Relaxed surfaces of SrAl2Te2Se2 (Cccm)

Miller indices refer to the conventional cell with roughly a = 6.5 Å, b = 11.4 Å, c = 11.4 Å. A slab's termination, or an adsorbate's site, needn't be the most stable one. Unless it was free, the lattice is the bulk crystal's, which may come from another functional.

A (011) slab (12 Al, 12 Se, 6 Sr and 12 Te atoms), relaxed in r2SCAN+rVV10:
42
Lattice="6.5173 0 0 0 16.0868 0 0 0 26.2037" pbc="T T F"
Te 5.067 3.239 7.498
Te 4.708 11.282 7.498
Se 1.886 0.391 7.745
Se 1.373 8.435 7.745
Al 0.231 1.718 8.851
Al 3.314 1.901 8.945
Al 3.028 9.761 8.851
Al 6.462 9.944 8.945
Sr 0.064 5.733 9.25
Sr 3.195 13.777 9.25
Se 1.658 3.126 10.223
Se 1.6 11.169 10.223
Te 4.988 0.391 10.328
Te 4.788 8.435 10.328
Se 5.038 4.432 11.787
Te 1.589 7.216 11.796
Se 4.738 12.475 11.787
Te 1.669 15.259 11.796
Al 3.346 5.652 12.973
Al 6.43 13.695 12.973
Sr 6.415 1.703 13.102
Sr 3.361 9.746 13.102
Al 6.43 5.797 13.231
Al 3.346 13.84 13.231
Te 1.669 4.233 14.408
Se 4.738 7.017 14.417
Te 1.589 12.276 14.408
Se 5.038 15.06 14.417
Te 4.988 3.014 15.875
Te 4.788 11.057 15.875
Se 1.658 0.279 15.981
Se 1.6 8.323 15.981
Sr 3.195 5.715 16.954
Sr 0.064 13.759 16.954
Al 3.314 1.505 17.259
Al 6.462 9.548 17.259
Al 0.231 1.688 17.353
Al 3.028 9.731 17.353
Se 1.886 3.014 18.459
Se 1.373 11.057 18.459
Te 5.067 0.167 18.705
Te 4.708 8.21 18.705

A (001) slab (8 Al, 8 Se, 4 Sr and 8 Te atoms), relaxed in r2SCAN+rVV10:
28
Lattice="6.5173 0 0 0 11.2499 0 0 0 26.8989" pbc="T T F"
Sr 0 0 8.451
Te 4.982 2.877 8.477
Te 1.535 8.373 8.477
Al 3.248 2.831 10.475
Se 1.771 4.704 10.534
Se 4.746 6.546 10.534
Al 3.27 8.419 10.475
Al 0.127 3.012 10.564
Al 6.391 8.238 10.564
Se 1.611 1.055 10.684
Se 4.906 10.195 10.684
Te 4.909 2.814 12.509
Te 1.608 8.436 12.509
Sr 3.259 5.625 13.339
Sr 0 0 13.56
Te 1.651 2.811 14.39
Te 4.867 8.439 14.39
Se 4.87 4.57 16.215
Se 1.648 6.68 16.215
Al 3.385 2.613 16.335
Al 3.132 8.637 16.335
Se 5.03 0.921 16.364
Al 6.506 2.794 16.424
Al 0.011 8.455 16.424
Se 1.487 10.329 16.364
Te 1.724 2.748 18.422
Sr 3.259 5.625 18.448
Te 4.794 8.502 18.422

A (023) slab (16 Al, 16 Se, 8 Sr and 16 Te atoms), relaxed in r2SCAN+rVV10 with the first 27 atoms held:
56
Lattice="6.5173 0 0 3.2586 20.4202 0 0 0 29.7503" pbc="T T F"
Se 4.758 9.912 11.958
Al 6.416 0.394 12.429
Te 1.629 7.271 12.548
Te 4.888 14.144 12.451
Al 3.36 0.601 12.57
Se 8.276 11.502 13.041
Sr 6.517 16.974 13.291
Se 5.018 2.026 13.542
Te 4.888 6.258 14.035
Al 6.618 12.928 14.013
Te 4.888 19.805 14.132
Al 3.158 13.135 14.154
Se 1.5 3.616 14.625
Sr 3.259 9.089 14.875
Se 8.017 14.561 15.125
Al 3.158 5.042 15.597
Te 8.147 18.792 15.619
Al 6.618 5.249 15.737
Te 4.888 11.919 15.715
Se 5.018 16.151 16.209
Sr 6.517 1.203 16.459
Se 1.759 6.675 16.709
Te 8.147 10.906 17.202
Al 3.36 17.577 17.18
Te 4.888 4.033 17.299
Al 6.416 17.783 17.321
Se 4.758 8.265 17.792
Te 7.863 17.151 7.432
Se 4.555 14.444 8.175
Sr 6.386 19.608 9.001
Al 6.2 15.884 9.11
Al 3.108 16.095 9.113
Te 1.679 9.458 9.181
Se 5.051 6.79 9.945
Se 4.738 17.515 10.222
Sr 3.269 12.157 10.374
Te 1.622 1.615 10.722
Al 3.37 8.25 10.827
Te 7.985 15.014 10.817
Al 6.452 8.484 10.926
Se 8.032 19.362 11.452
Sr 6.515 4.484 11.988
Sr 6.479 13.78 17.922
Se 4.758 19.228 18.163
Te 1.588 3.141 18.645
Al 6.448 9.675 18.836
Al 3.366 9.895 18.936
Te 8.134 16.526 18.877
Se 4.914 0.579 19.195
Sr 3.273 5.814 19.533
Se 5.044 11.391 19.762
Al 3.288 1.944 20.343
Al 6.384 2.06 20.414
Te 1.676 8.698 20.547
Se 4.753 3.654 21.242
Te 1.574 0.985 22
